Relaxed point defects in CaBi2O5 (Pbca)

Each is one defect in a periodic cell, named by the atoms that it adds and removes. Nearby atoms may have rearranged, and its site needn't be the most stable one. Unless it was free, the lattice is the bulk crystal's, which may come from another functional.

K in place of one Ca atom (Bi32Ca15KO80, charge -1), loosely relaxed in r2SCAN:
128
Lattice="-11.2811 0 0 -5.6406 0 10.5707 0 16.4863 0" pbc="T T T"
O -9.138 3.255 0.078
O -7.203 0.49 0.161
O -1.784 0.688 0.2
O -1.312 14.103 0.245
O -6.877 8.817 0.273
O -1.078 8.987 0.338
O -6.854 14.064 0.314
O -1.669 5.982 0.369
O -7.598 5.875 0.566
K -10.917 1.515 1.251
Bi -6.039 7.118 1.348
Bi -11.579 7.18 1.31
Bi -8.152 15.368 1.273
Bi -2.536 15.424 1.254
Ca -5.537 1.438 1.444
Bi -2.968 4.218 1.508
Ca -8.593 9.725 1.542
Bi -11.133 12.483 1.532
Bi -5.491 12.486 1.539
Ca -2.919 9.736 1.558
Bi -8.633 4.297 1.75
O -10.617 5.372 2.024
O -5.128 5.368 2.048
O -9.059 13.598 2.069
O -3.452 13.683 2.1
O -7.048 3.019 2.371
O -1.404 3.053 2.388
O -7.068 11.215 2.404
O -1.427 11.24 2.411
O -10.109 8.144 2.521
O -4.489 8.129 2.452
O -4 16.392 2.487
O -12.474 16.332 2.697
O -9.5 16.272 2.67
O -6.782 16.391 2.717
O -7.301 8.147 2.845
O -1.641 8.139 2.798
O -4.204 2.968 2.857
O -9.9 11.216 2.897
O -4.233 11.237 2.93
O -9.719 3.126 3.174
O -2.295 5.433 3.2
O -11.89 13.666 3.168
O -6.262 13.668 3.188
O -7.815 5.449 3.359
Ca -2.65 1.422 3.714
Bi -8.327 12.48 3.745
Bi -11.501 4.201 3.803
Bi -5.745 4.179 3.786
Ca -11.408 9.734 3.78
Ca -5.749 9.742 3.766
Bi -2.667 12.516 3.755
Ca -8.31 1.385 3.86
Bi -3.172 7.186 3.967
Bi -11.003 15.436 3.969
Bi -5.338 15.439 3.953
Bi -8.806 7.223 4.056
O -10.229 6.016 4.878
O -4.587 5.999 4.88
O -4.523 0.722 4.965
O -3.97 8.945 4.997
O -9.583 9.007 5.043
O -9.788 14.128 5.023
O -4.053 14.186 4.957
O -10.153 0.663 5.067
O -12.693 2.405 5.372
O -6.764 15.779 5.49
O -12.437 15.857 5.475
O -7.126 2.304 5.594
O -13.153 7.446 5.62
O -6.843 10.448 5.63
O -12.533 10.482 5.597
O -7.539 7.437 5.725
Bi -5.884 1.003 6.58
Bi -11.604 1.111 6.569
Bi -13.87 9.29 6.578
Bi -8.207 9.315 6.644
Bi -8.566 3.997 6.809
Bi -14.16 4.068 6.785
Ca -11.194 6.819 6.778
Ca -5.55 6.819 6.778
Bi -5.517 12.26 6.848
Ca -14.23 15.044 6.763
Ca -8.612 15.053 6.752
Bi -11.146 12.263 6.858
O -10.553 2.844 7.298
O -14.749 11.056 7.365
O -9.087 11.082 7.39
O -4.905 2.736 7.465
O -12.664 5.352 7.708
O -12.742 13.503 7.688
O -7.121 13.503 7.701
O -4.544 16.433 7.73
O -10.14 0.115 7.811
O -6.971 5.266 7.751
O -15.324 8.344 7.83
O -9.689 8.353 7.862
O -12.925 0.117 7.953
O -7.319 0.098 7.997
O -12.528 8.341 8.036
O -15.47 5.284 8.096
O -9.816 5.278 8.057
O -6.866 8.345 8.094
O -13.157 2.773 8.159
O -15.566 13.479 8.178
O -9.937 13.519 8.19
O -7.834 2.833 8.482
O -11.917 11.044 8.532
O -6.279 11.074 8.522
Bi -11.398 4.002 8.961
Bi -5.729 4.047 8.99
Bi -13.969 12.259 9.035
Ca -14.02 6.769 9.119
Ca -8.406 6.761 9.082
Bi -8.334 12.31 9.052
Ca -5.748 15.044 9.108
Ca -11.468 15.093 9.108
Bi -8.783 1.049 9.226
Bi -14.326 1.18 9.274
Bi -11.082 9.244 9.303
Bi -5.381 9.306 9.292
O -10.095 2.301 10.202
O -10.479 7.276 10.177
O -15.93 7.467 10.239
O -9.742 10.378 10.327
O -15.306 10.487 10.266
O -9.587 15.744 10.276
O -15.209 15.7 10.37

K in place of one Ca atom (Bi32Ca15KO80, charge +1), loosely relaxed in r2SCAN:
128
Lattice="-11.2811 0 0 -5.6406 0 10.5707 0 16.4863 0" pbc="T T T"
O -1.686 0.562 0.123
O -7.16 0.607 0.209
O -6.986 8.698 0.204
O -1.146 8.936 0.29
O -6.866 14.141 0.275
O -1.258 14.106 0.272
O -1.682 5.932 0.363
O -7.637 5.723 0.478
K -10.967 1.444 1.32
Bi -6.076 7.073 1.334
Bi -11.599 7.159 1.279
Bi -8.1 15.386 1.336
Bi -2.52 15.399 1.277
Ca -5.441 1.441 1.468
Bi -3 4.195 1.537
Ca -8.614 9.697 1.523
Bi -11.135 12.438 1.531
Bi -5.455 12.468 1.54
Ca -2.941 9.707 1.557
Bi -8.647 4.208 1.659
O -10.598 5.283 1.906
O -5.174 5.333 2.013
O -9.053 13.599 2.011
O -3.435 13.674 2.116
O -7.052 2.99 2.283
O -1.447 3 2.385
O -4.509 8.083 2.432
O -7.057 11.199 2.352
O -1.433 11.207 2.405
O -10.134 8.09 2.505
O -3.964 16.384 2.55
O -9.473 16.249 2.683
O -6.731 16.408 2.737
O -7.321 8.1 2.824
O -1.66 8.104 2.785
O -12.484 16.291 2.757
O -4.236 2.954 2.924
O -9.892 11.187 2.892
O -4.243 11.233 2.926
O -9.723 3.064 3.082
O -2.276 5.397 3.226
O -11.865 13.625 3.198
O -6.261 13.696 3.159
O -7.878 5.401 3.295
Bi -11.494 4.169 3.741
Ca -5.771 9.719 3.746
Bi -8.311 12.456 3.701
Ca -8.281 1.385 3.846
Ca -2.636 1.426 3.775
Bi -5.81 4.196 3.776
Ca -11.421 9.701 3.772
Bi -2.644 12.477 3.765
Bi -8.829 7.16 4.037
Bi -3.19 7.152 3.96
Bi -10.987 15.393 3.986
Bi -5.294 15.408 3.986
O -4.589 5.93 4.886
O -10.272 5.96 4.859
O -10.12 0.661 5.038
O -9.64 8.928 5.047
O -4.024 8.896 4.998
O -9.731 14.123 5.018
O -4.051 14.136 5.014
O -4.367 0.597 5.153
O -12.657 2.434 5.418
O -7.038 2.353 5.502
O -12.6 10.5 5.543
O -12.377 15.847 5.539
O -6.683 15.824 5.529
O -13.2 7.433 5.629
O -6.913 10.466 5.567
O -7.577 7.403 5.713
Bi -11.531 1.113 6.549
Bi -5.836 1.098 6.596
Bi -13.913 9.311 6.554
Bi -8.241 9.315 6.612
Ca -8.561 15.066 6.738
Bi -8.554 4.034 6.826
Bi -14.231 4.123 6.786
Ca -11.211 6.829 6.754
Ca -5.563 6.859 6.757
Ca -14.23 15.125 6.775
Bi -11.14 12.269 6.862
Bi -5.501 12.328 6.867
O -14.775 11.106 7.348
O -10.582 2.842 7.365
O -4.945 2.874 7.416
O -9.099 11.082 7.4
O -12.661 5.311 7.723
O -12.737 13.541 7.679
O -10.068 0.132 7.808
O -6.999 5.313 7.754
O -15.344 8.39 7.831
O -7.102 13.566 7.753
O -9.71 8.368 7.876
O -7.246 0.145 7.956
O -12.865 0.152 8.002
O -4.407 0.262 7.988
O -12.547 8.361 7.985
O -15.478 5.34 8.108
O -9.815 5.288 8.082
O -6.884 8.381 8.059
O -9.911 13.534 8.158
O -15.562 13.598 8.18
O -13.331 2.775 8.258
O -7.79 2.826 8.448
O -11.948 11.056 8.519
O -6.287 11.114 8.515
Bi -11.366 4.057 8.99
Bi -5.753 4.107 9.009
Bi -13.968 12.299 9.003
Bi -8.31 12.32 9.034
Ca -14.02 6.829 9.118
Ca -8.412 6.811 9.1
Ca -11.394 15.074 9.075
Bi -8.731 1.064 9.242
Ca -5.755 15.152 9.16
Bi -14.189 1.183 9.337
Bi -11.133 9.238 9.29
Bi -5.414 9.335 9.286
O -10.557 7.223 10.14
O -15.953 7.486 10.22
O -9.964 2.355 10.269
O -15.365 10.523 10.291
O -9.599 15.802 10.332
O -9.888 10.37 10.418
O -15.154 15.994 10.393
O -14.906 2.965 10.54

K in place of one Ca atom (Bi32Ca15KO80, atomic moments summing to 0.9 μB), loosely relaxed in r2SCAN:
128
Lattice="-11.2811 0 0 -5.6406 0 10.5707 0 16.4863 0" pbc="T T T"
O -7.182 0.562 0.193
O -1.763 0.65 0.185
O -6.89 8.81 0.249
O -1.099 8.982 0.323
O -6.86 14.124 0.304
O -1.259 14.129 0.272
O -1.699 5.978 0.356
O -7.564 5.834 0.477
K -10.972 1.469 1.318
Bi -6.049 7.107 1.325
Bi -11.604 7.174 1.298
Bi -8.12 15.396 1.32
Bi -2.529 15.414 1.271
Ca -5.49 1.449 1.469
Bi -2.988 4.217 1.527
Ca -8.599 9.709 1.529
Bi -11.14 12.457 1.533
Bi -5.472 12.488 1.543
Bi -8.652 4.223 1.647
Ca -2.93 9.725 1.552
O -10.665 5.348 1.985
O -5.139 5.361 2.03
O -9.06 13.61 2.03
O -3.437 13.675 2.1
O -7.051 2.988 2.33
O -1.435 3.037 2.405
O -4.494 8.113 2.438
O -7.064 11.219 2.379
O -1.43 11.224 2.412
O -10.117 8.119 2.507
O -3.987 16.389 2.518
O -12.49 16.304 2.746
O -9.49 16.265 2.677
O -7.303 8.129 2.827
O -1.655 8.132 2.796
O -6.763 16.409 2.753
O -4.227 2.967 2.888
O -9.895 11.208 2.886
O -4.243 11.242 2.918
O -9.743 3.097 3.129
O -2.293 5.425 3.211
O -11.874 13.641 3.192
O -6.258 13.693 3.176
O -7.853 5.424 3.3
Ca -2.65 1.437 3.743
Bi -8.32 12.472 3.713
Bi -11.494 4.205 3.77
Bi -5.796 4.205 3.76
Ca -11.406 9.712 3.776
Ca -5.76 9.73 3.752
Bi -2.655 12.494 3.758
Ca -8.313 1.413 3.851
Bi -8.806 7.181 4.029
Bi -3.186 7.175 3.964
Bi -10.998 15.413 3.984
Bi -5.31 15.429 3.978
O -10.241 5.993 4.88
O -4.585 5.972 4.895
O -10.15 0.667 5.046
O -3.984 8.938 4.989
O -9.582 8.978 5.018
O -9.756 14.134 5.025
O -4.03 14.174 4.978
O -4.457 0.681 5.06
O -12.704 2.41 5.419
O -12.409 15.848 5.518
O -7.111 2.32 5.577
O -13.173 7.443 5.623
O -12.552 10.493 5.576
O -6.859 10.461 5.605
O -6.686 15.772 5.554
O -7.552 7.412 5.713
Bi -11.573 1.105 6.56
Bi -5.863 1.055 6.603
Bi -13.883 9.3 6.565
Bi -8.216 9.308 6.615
Bi -8.561 4.01 6.818
Bi -14.223 4.072 6.79
Ca -11.21 6.811 6.771
Ca -5.564 6.827 6.778
Ca -14.221 15.068 6.779
Ca -8.578 15.052 6.755
Bi -11.137 12.261 6.851
Bi -5.512 12.287 6.863
O -10.585 2.837 7.329
O -14.757 11.082 7.352
O -9.082 11.081 7.384
O -4.94 2.797 7.474
O -12.676 5.3 7.699
O -6.992 5.276 7.75
O -12.732 13.515 7.679
O -7.104 13.531 7.734
O -10.102 0.117 7.804
O -15.334 8.365 7.819
O -9.7 8.359 7.844
O -4.438 0.136 7.888
O -12.889 0.105 7.999
O -7.275 0.118 7.995
O -12.535 8.351 8.015
O -15.48 5.291 8.129
O -9.827 5.27 8.082
O -6.874 8.362 8.08
O -13.267 2.73 8.198
O -15.556 13.54 8.184
O -9.917 13.518 8.17
O -7.827 2.825 8.473
O -11.924 11.053 8.517
O -6.276 11.092 8.521
Bi -11.385 4.02 8.974
Bi -5.758 4.07 9.024
Bi -13.964 12.265 9.014
Bi -8.323 12.298 9.041
Ca -14.023 6.801 9.101
Ca -8.414 6.788 9.08
Ca -11.414 15.061 9.087
Ca -5.749 15.094 9.126
Bi -8.768 1.055 9.239
Bi -14.245 1.163 9.309
Bi -11.089 9.25 9.286
Bi -5.391 9.315 9.289
O -10.499 7.277 10.148
O -10.066 2.319 10.215
O -15.945 7.471 10.23
O -9.775 10.391 10.339
O -15.322 10.509 10.264
O -9.586 15.758 10.297
O -15.182 15.915 10.376
O -14.875 2.92 10.517

One interstitial H atom (Bi32Ca16HO80, charge +1), loosely relaxed in r2SCAN:
129
Lattice="-11.2811 0 0 -5.6406 0 10.5707 0 16.4863 0" pbc="T T T"
O -7.346 0.645 0.182
O -1.846 0.774 0.299
O -7.294 6.032 0.343
O -1.644 6.034 0.347
O -6.922 14.166 0.309
O -1.216 14.202 0.289
O -6.606 9.076 0.386
O -0.952 9.085 0.36
Bi -11.556 7.219 1.303
Bi -5.933 7.213 1.319
Bi -8.206 15.435 1.289
Bi -2.539 15.427 1.278
Ca -11.214 1.489 1.482
Ca -5.576 1.504 1.488
Bi -8.625 4.294 1.537
Ca -8.549 9.727 1.521
Ca -2.904 9.719 1.528
Bi -5.528 12.483 1.516
Bi -2.962 4.294 1.551
Bi -11.155 12.477 1.563
O -10.671 5.459 2.087
O -5.036 5.456 2.088
O -9.121 13.693 2.094
O -3.446 13.672 2.055
O -7.046 3.026 2.397
O -1.398 3.028 2.395
O -1.439 11.238 2.447
O -7.085 11.257 2.425
O -10.076 8.168 2.523
O -4.44 8.166 2.535
O -9.671 16.418 2.49
O -4.043 16.399 2.453
O -12.486 16.4 2.731
O -6.866 16.417 2.737
O -7.263 8.167 2.791
O -1.613 8.166 2.762
O -9.866 3.017 2.855
O -4.224 3.018 2.855
O -9.902 11.248 2.899
O -4.275 11.257 2.851
O -7.849 5.451 3.209
O -2.215 5.458 3.225
O -11.927 13.69 3.186
O -6.278 13.703 3.158
Ca -2.743 1.479 3.737
Bi -11.43 4.253 3.743
Bi -5.796 4.255 3.729
Bi -8.331 12.51 3.745
Bi -2.718 12.499 3.729
Ca -8.388 1.497 3.759
Ca -11.381 9.713 3.81
Ca -5.727 9.731 3.789
Bi -5.372 15.452 3.938
Bi -8.746 7.21 4
Bi -3.085 7.244 3.995
Bi -11.008 15.444 3.955
O -10.266 0.777 4.928
O -4.624 0.769 4.925
O -3.729 9.155 4.913
O -9.683 14.236 4.95
O -4.048 14.227 4.922
O -10.085 5.997 4.965
O -4.414 6.066 4.998
O -9.483 9.034 4.98
O -12.384 15.764 5.532
O -12.949 2.295 5.58
O -7.295 2.27 5.603
O -7.388 7.517 5.604
O -12.948 7.625 5.554
O -6.712 15.736 5.561
O -6.791 10.522 5.657
O -12.32 10.608 5.73
Bi -11.609 1.066 6.533
Bi -5.954 1.047 6.556
Bi -13.764 9.336 6.611
Bi -8.152 9.305 6.6
Ca -14.215 14.998 6.747
Bi -14.276 3.989 6.798
Bi -8.626 3.998 6.802
Ca -11.178 6.773 6.805
Ca -5.562 6.753 6.825
Bi -5.458 12.248 6.765
Ca -8.541 14.999 6.751
Bi -11.191 12.159 6.863
O -10.698 2.811 7.321
O -14.637 11.098 7.345
O -5.049 2.788 7.366
O -9.047 11.095 7.397
O -12.697 5.245 7.646
O -7.056 13.439 7.644
O -7.054 5.231 7.682
O -12.674 13.51 7.713
O -10.145 0.064 7.755
O -4.481 0.076 7.762
O -15.283 8.338 7.752
O -9.644 8.349 7.796
O -12.989 0.116 7.965
O -7.3 0.076 8.033
O -6.833 8.344 8.103
O -12.464 8.361 8.097
O -15.515 5.223 8.174
O -9.875 5.235 8.153
O -15.52 13.49 8.151
O -13.51 2.806 8.459
O -7.893 2.805 8.473
O -6.149 11.047 8.46
O -9.716 13.646 8.511
O -11.867 11.078 8.581
Bi -11.453 3.978 8.995
Bi -5.805 3.978 9.023
Ca -14.009 6.741 9.038
Ca -5.75 14.999 9.031
Ca -8.377 6.744 9.053
Bi -8.127 12.103 9.081
Bi -13.969 12.271 9.074
Ca -11.578 15.16 9.102
Bi -8.794 1.042 9.218
Bi -14.431 1.055 9.232
H -9.453 14.321 9.184
Bi -10.951 9.294 9.304
Bi -5.295 9.276 9.269
O -10.197 2.195 10.156
O -15.733 2.278 10.232
O -15.851 7.471 10.249
O -15.184 10.48 10.182
O -9.543 10.485 10.207
O -9.51 15.649 10.187
O -10.222 7.481 10.27
O -15.203 15.762 10.257

One interstitial H atom (Bi32Ca16HO80, charge -1), loosely relaxed in r2SCAN:
129
Lattice="-11.2811 0 0 -5.6406 0 10.5707 0 16.4863 0" pbc="T T T"
O -9.81 2.74 0.022
O -7.304 0.492 0.18
O -1.503 5.956 0.218
O -1.316 14.144 0.225
O -1.732 0.764 0.267
O -7.227 5.978 0.312
O -6.663 8.989 0.322
O -1.049 8.963 0.302
O -6.964 14.055 0.255
Bi -11.536 7.169 1.307
Bi -5.893 7.161 1.302
Bi -8.209 15.372 1.27
Bi -2.528 15.417 1.274
Ca -5.538 1.378 1.46
Ca -11.096 1.461 1.475
Bi -2.947 4.166 1.527
Ca -8.57 9.659 1.493
Ca -2.917 9.683 1.499
Bi -11.119 12.442 1.535
Bi -5.508 12.431 1.548
Bi -8.589 4.245 1.707
O -5.013 5.373 2.075
O -3.443 13.635 2.052
O -9.105 13.651 2.149
O -10.671 5.426 2.156
O -1.335 2.958 2.414
O -7.091 11.184 2.429
O -1.429 11.201 2.403
O -6.994 2.909 2.457
O -4.434 8.116 2.536
O -3.981 16.343 2.529
O -10.078 8.128 2.566
O -9.61 16.384 2.586
O -7.262 8.109 2.747
O -1.623 8.118 2.748
O -6.826 16.318 2.7
O -12.417 16.374 2.664
O -4.144 2.93 2.838
O -9.903 11.198 2.879
O -4.256 11.185 2.888
O -9.818 2.978 3.024
O -2.205 5.407 3.172
O -6.266 13.62 3.203
O -11.911 13.658 3.153
O -7.763 5.406 3.393
Bi -2.677 12.466 3.713
Ca -2.674 1.384 3.8
Bi -11.458 4.213 3.795
Bi -5.716 4.153 3.764
Ca -11.389 9.68 3.805
Ca -5.751 9.666 3.805
Bi -8.313 12.434 3.765
Ca -8.291 1.393 3.851
Bi -10.987 15.403 3.95
Bi -8.715 7.193 4.028
Bi -3.087 7.161 3.988
Bi -5.389 15.414 3.97
O -4.686 0.807 4.854
O -4.058 14.198 4.946
O -4.398 5.939 4.977
O -10.044 5.983 5.011
O -3.905 8.929 5.024
O -9.509 8.999 5.018
O -9.769 14.15 5.036
O -10.148 0.661 5.051
O -12.443 15.837 5.399
O -12.976 7.557 5.539
O -6.846 15.804 5.462
O -12.894 2.301 5.607
O -7.228 2.324 5.649
O -7.315 7.619 5.557
O -12.485 10.543 5.599
O -6.809 10.567 5.614
Bi -5.943 1.009 6.564
Bi -11.556 1.057 6.56
Bi -13.799 9.317 6.588
Bi -8.14 9.353 6.604
Ca -14.162 14.976 6.718
Bi -8.7 4.022 6.765
Ca -11.159 6.835 6.792
Ca -5.51 6.819 6.757
Bi -11.093 12.284 6.833
Bi -5.457 12.264 6.841
Ca -8.591 15.054 6.778
Bi -14.238 4.024 6.941
O -10.734 2.858 7.372
O -14.689 11.059 7.382
O -9.038 11.109 7.365
O -4.993 2.671 7.548
O -4.58 16.297 7.544
O -7.055 5.28 7.578
O -12.666 5.358 7.688
O -12.687 13.505 7.69
O -7.067 13.509 7.661
O -10.077 0.129 7.824
O -15.277 8.352 7.821
O -9.628 8.385 7.814
O -12.83 0.077 7.924
O -7.293 0.12 8.062
O -9.845 5.315 8.107
O -12.467 8.373 8.069
O -6.809 8.358 8.062
O -15.553 5.297 8.185
O -15.495 13.475 8.215
O -9.89 13.535 8.2
O -7.939 2.881 8.468
O -11.842 11.077 8.5
O -6.236 11.073 8.498
O -13.526 3.062 8.722
Bi -5.932 4.07 8.973
Ca -8.348 6.796 9.042
Bi -8.29 12.305 9.05
Bi -11.45 4.081 9.054
Ca -13.995 6.795 9.085
Bi -13.9 12.257 9.061
Ca -5.749 14.997 9.052
Ca -11.419 15.076 9.12
Bi -14.431 0.961 9.165
Bi -8.765 1.09 9.266
Bi -10.966 9.319 9.286
Bi -5.328 9.319 9.285
H -14.815 3.172 9.969
O -10.076 2.308 10.277
O -10.169 7.515 10.287
O -15.3 10.547 10.275
O -9.622 10.525 10.256
O -9.572 15.809 10.317
O -15.762 7.586 10.352
O -15.371 15.749 10.454

One Bi vacancy (Bi31Ca16O80, net moment 1 μB), relaxed in r2SCAN:
127
Lattice="11.2811 0 0 -5.6406 0 -10.5707 -11.2811 16.4863 0" pbc="T T T"
O -7.103 14.354 -10.488
O 3.699 0.93 -10.171
O -7.409 6.106 -10.215
O -1.782 6.172 -10.156
O -6.568 9.085 -10.223
O -1.939 0.89 -10.122
O -0.865 9.137 -10.145
O -12.3 14.403 -10.115
Bi -5.93 7.201 -9.347
Bi -0.269 7.22 -9.306
Bi -13.831 15.449 -9.283
Bi -8.234 15.502 -9.32
Ca 0.066 1.449 -9.106
Ca -8.468 9.742 -9.052
Ca -2.847 9.694 -9.11
Ca -5.607 1.496 -9.044
Bi -2.949 4.263 -9.03
Bi 2.686 4.265 -9.03
Bi -11.152 12.458 -9.036
O -5.114 5.4 -8.605
O -3.306 13.643 -8.565
O 0.541 5.42 -8.548
O -9.108 13.739 -8.505
O -4.389 8.139 -8.188
O 1.252 8.151 -8.15
O -1.392 3.019 -8.139
O 4.24 3.038 -8.107
O -1.506 11.287 -8.127
O -15.356 16.378 -8.139
O -5.388 11.112 -7.969
O -9.696 16.417 -8.044
O -6.704 10.991 -7.886
O -4.223 3.039 -7.754
O -7.258 8.079 -7.848
O -1.546 8.148 -7.769
O -9.824 11.262 -7.832
O -6.899 16.38 -7.804
O 1.409 3.01 -7.746
O -12.512 16.367 -7.718
O -2.319 5.398 -7.298
O 3.346 5.399 -7.314
O -11.837 13.601 -7.192
Bi -0.132 4.246 -6.868
Bi -5.772 4.305 -6.876
Bi -2.592 12.766 -6.854
O -6.368 13.691 -6.919
Ca -2.8 1.47 -6.834
Ca 2.877 1.504 -6.803
Ca -0.02 9.769 -6.848
Bi -8.312 12.769 -6.789
Bi -3.075 7.247 -6.633
Bi 2.529 7.219 -6.613
Bi -5.391 15.446 -6.585
Bi -10.983 15.494 -6.562
Ca -5.775 9.267 -6.527
O 6.476 0.911 -5.77
O -4.694 6.379 -5.79
O -3.584 9.257 -5.847
O 1.105 6.148 -5.664
O 1.949 9.137 -5.744
O -9.459 14.361 -5.705
O -3.748 14.515 -5.746
O 0.939 0.852 -5.64
O -7.361 7.543 -5.037
O -1.791 2.052 -4.885
O 3.845 2.138 -4.856
O -1.934 7.377 -4.878
O -0.955 10.344 -4.86
O -6.618 10.383 -4.756
O -12.135 15.557 -4.818
O -6.543 15.66 -4.804
Bi 5.333 1.053 -3.995
Bi -8.156 9.297 -3.984
Bi -2.499 9.322 -4.023
Bi -0.317 1.019 -3.942
Bi -2.954 3.969 -3.759
Bi 2.653 3.958 -3.75
Ca 0.034 6.748 -3.773
Bi 0.161 12.208 -3.762
Ca -5.592 6.744 -3.746
Bi -5.473 12.22 -3.685
Ca -8.497 15.015 -3.707
Ca -2.86 15.003 -3.72
O 6.168 2.847 -3.269
O -8.987 11.097 -3.285
O -3.308 11.098 -3.252
O 0.5 2.828 -3.25
O -1.417 5.213 -2.871
O 4.196 5.236 -2.916
O 1.605 8.312 -2.901
O -4.055 8.372 -2.904
O -1.396 13.439 -2.873
O 1.217 0.103 -2.804
O 6.874 0.131 -2.845
O -7.05 13.457 -2.818
O -4.226 5.22 -2.487
O -6.873 8.341 -2.45
O -1.221 8.356 -2.495
O -9.858 13.466 -2.468
O 4.043 0.133 -2.422
O 9.667 0.098 -2.424
O 1.394 5.209 -2.447
O -4.188 13.495 -2.361
O -2.289 2.841 -2.07
O 3.333 2.854 -2.023
O -6.151 11.1 -1.973
O -0.469 11.085 -2.042
Bi -0.149 3.988 -1.552
Bi 5.49 4.001 -1.575
Ca -2.766 6.769 -1.574
Ca 2.865 6.743 -1.548
Bi -8.352 12.215 -1.543
Bi -2.601 12.261 -1.507
Ca -5.713 15.007 -1.521
Ca -0.045 14.957 -1.507
Bi 2.511 1.049 -1.287
Bi 8.114 1.089 -1.306
Bi -5.323 9.281 -1.324
Bi 0.312 9.269 -1.344
O -4.737 7.347 -0.478
O 0.894 7.337 -0.498
O 1.896 10.215 -0.521
O 1.037 2.129 -0.405
O 6.695 2.282 -0.43
O -3.839 10.313 -0.408
O -9.374 15.616 -0.434
O -4.028 15.904 -0.254
